Relaxed point defects in InZnF3 (Pm-3m)

Each is one defect in a periodic cell, named by the atoms that it adds and removes. Nearby atoms may have rearranged, and its site needn't be the most stable one. Unless it was free, the lattice is the bulk crystal's, which may come from another functional.

One interstitial H atom (F36HIn12Zn12, charge +1), loosely relaxed in r2SCAN:
61
Lattice="4.1162 8.2324 4.1162 4.1162 4.1162 -8.2324 -4.1162 8.2324 -4.1162" pbc="T T T"
F 0.047 10.312 -10.343
Zn 2.071 10.302 -10.272
Zn 2.052 14.388 -10.291
In 4.044 12.253 -8.261
F 2.165 6.208 -8.209
F -1.89 10.311 -8.208
F 2.097 10.327 -8.238
In -0.088 12.314 -8.212
F 2.068 14.473 -8.218
In 3.854 16.478 -8.224
In 4.093 8.201 -8.138
F 2.224 4.132 -6.211
F 0.004 6.235 -6.166
F 4.127 6.257 -6.16
F 6.171 8.248 -6.156
Zn -2.123 10.319 -6.182
Zn 2.039 10.291 -6.188
F 4.125 10.346 -6.195
Zn 2.048 14.402 -6.169
Zn 2.009 6.151 -6.137
F 2.132 8.247 -6.147
F -1.964 8.266 -6.14
F 0.015 10.304 -6.108
Zn 6.173 10.293 -6.148
F 2.127 12.358 -6.121
Zn 6.117 14.335 -6.075
F 4.119 14.431 -6.132
F 0.017 14.45 -6.099
F 2.108 16.5 -6.117
In 4.042 8.144 -4.151
In -0.073 8.198 -4.199
In -0.109 12.323 -4.183
In 4.026 12.311 -4.163
H 0.853 4.585 -4.055
F -1.854 5.997 -4.114
F 2.235 6.327 -4.093
F -2.061 10.348 -4.131
F 6.218 10.337 -4.069
F 2.162 10.357 -4.106
F 2.128 14.425 -4.087
In 4.032 16.48 -4.099
In 8.151 12.308 -4.01
Zn 2.016 6.152 -2.074
F -2.045 8.237 -2.096
Zn 1.981 10.214 -2.142
Zn 2.042 14.44 -2.061
F 2.211 4.134 -1.966
F 0.006 6.246 -1.983
F 2.136 8.241 -1.962
F -0.012 10.311 -2.048
Zn 6.137 10.321 -2.004
F 0.026 14.402 -1.995
F 2.223 12.326 -1.824
F 4.097 10.489 -1.727
F 2.119 6.207 0.021
In 4.067 8.088 -0.031
F 2.105 10.439 0.004
In 3.492 12.075 -0.006
F 4.075 10.487 1.771
F 2.215 12.324 1.83
F 2.093 8.232 2.069

One interstitial H atom (F36HIn12Zn12, charge -1), loosely relaxed in r2SCAN:
61
Lattice="4.1162 8.2324 4.1162 4.1162 4.1162 -8.2324 -4.1162 8.2324 -4.1162" pbc="T T T"
F -0.009 10.347 -10.292
F 2.056 12.394 -10.239
In 0.048 12.42 -8.26
F 2.003 14.359 -8.264
In 0.052 8.215 -8.215
F 2.023 10.303 -8.246
In 4.099 12.39 -8.247
In 4.121 16.473 -8.211
Zn -2.059 10.22 -6.276
F 2.054 12.337 -6.274
F 4.094 14.419 -6.26
F 2.015 16.483 -6.303
F 2.017 8.219 -6.224
F 0.003 10.206 -6.235
Zn 2.045 10.301 -6.178
F 4.087 10.259 -6.163
Zn 2.034 14.397 -6.198
Zn 6.165 14.448 -6.174
F 4.033 6.073 -6.095
Zn 2.019 6.183 -6.144
Zn 6.163 10.387 -6.089
F 6.188 8.532 -5.417
F -2 9.582 -4.416
F 2.051 14.375 -4.19
F 2.017 6.079 -4.065
F -2.036 6.315 -4.126
In 0.002 8.211 -4.125
In -4.079 8.28 -4.102
In 4.148 8.255 -4.104
F 2.034 10.298 -4.111
In -0.145 12.304 -4.091
In 4.096 12.372 -4.091
F 6.1 14.381 -4.126
F 6.043 10.634 -4.022
H -2.093 11.486 -3.234
F 2.039 16.367 -2.406
F -2.058 4.141 -2.064
F 4.086 6.131 -2.071
Zn -2.058 6.191 -2.058
Zn 2.066 10.267 -2.055
Zn 6.169 10.329 -2.062
Zn -2.061 10.353 -2.108
F -0.009 14.408 -2.071
Zn 2.031 14.378 -2.105
F 4.085 14.438 -2.076
F -0.001 6.16 -2.002
Zn 2.042 6.157 -2.032
F 4.086 10.309 -2.039
F 2.081 12.353 -2.02
F 6.025 12.388 -1.953
F 2.046 4.042 -1.924
F 2.03 8.199 -1.946
F 0.046 10.259 -1.927
In 0.066 4.109 0.043
In 4.103 8.209 0.006
F 2.093 10.296 0.013
F 6.106 10.295 -0.045
In 4.108 12.345 -0.02
F 2.053 6.012 0.068
F 2.032 8.269 1.992
F 4.105 10.244 2.037

One interstitial H atom (F36HIn12Zn12, atomic moments summing to 0.7 μB), loosely relaxed in r2SCAN:
61
Lattice="4.1162 8.2324 4.1162 4.1162 4.1162 -8.2324 -4.1162 8.2324 -4.1162" pbc="T T T"
F -0.016 10.329 -10.274
Zn 2.011 10.311 -10.255
Zn 2.007 14.388 -10.273
F 2.163 6.221 -8.231
In 4.006 8.231 -8.215
F 2.127 10.329 -8.223
In -0.336 12.338 -8.216
In 3.974 12.35 -8.207
F 2.116 14.435 -8.219
In 3.966 16.449 -8.24
Zn 2.012 6.189 -6.171
F 2.134 8.264 -6.164
F -0.017 10.341 -6.153
Zn 2.01 10.307 -6.176
F 4.11 10.346 -6.165
Zn 6.138 10.296 -6.167
F 2.123 12.364 -6.156
Zn 2.006 14.405 -6.168
F 4.104 14.407 -6.177
F 2.138 16.469 -6.163
F 0.014 6.117 -6.065
F 4.096 6.219 -6.122
F -1.941 8.229 -6.141
Zn -2.112 10.278 -6.144
Zn 6.123 14.41 -6.141
H 1.477 4.155 -4.116
F -1.967 6.203 -4.097
F 2.177 6.421 -4.093
In -0.114 8.214 -4.109
In 3.992 8.198 -4.142
F -1.994 10.312 -4.087
F 2.136 10.316 -4.103
F 6.261 10.312 -4.114
In -0.123 12.324 -4.123
In 4.002 12.348 -4.134
In 8.102 12.32 -4.087
F 2.144 14.448 -4.103
In 3.993 16.478 -4.123
F 2.211 18.348 -4.097
F 6.311 12.366 -2.265
F 0.006 2.202 -2.151
F 0.01 6.138 -2.105
Zn 2.013 10.29 -2.072
Zn 6.124 10.294 -2.055
Zn 2.016 14.422 -2.063
F -1.987 4.138 -2.037
Zn 2.016 6.189 -2.034
F 4.101 6.207 -2.032
F -1.991 8.234 -2.043
F 2.146 8.268 -1.987
F -0.009 10.318 -2.02
F -2.004 12.352 -2.044
F 2.157 12.361 -2.024
F -0.001 14.429 -2.03
F 4.127 10.43 -1.914
F 2.185 4.134 -1.835
F 2.129 6.241 0.028
In 3.991 8.194 -0.006
F 2.133 10.32 0.02
In 3.747 12.313 0.006
F 2.13 8.257 2.099
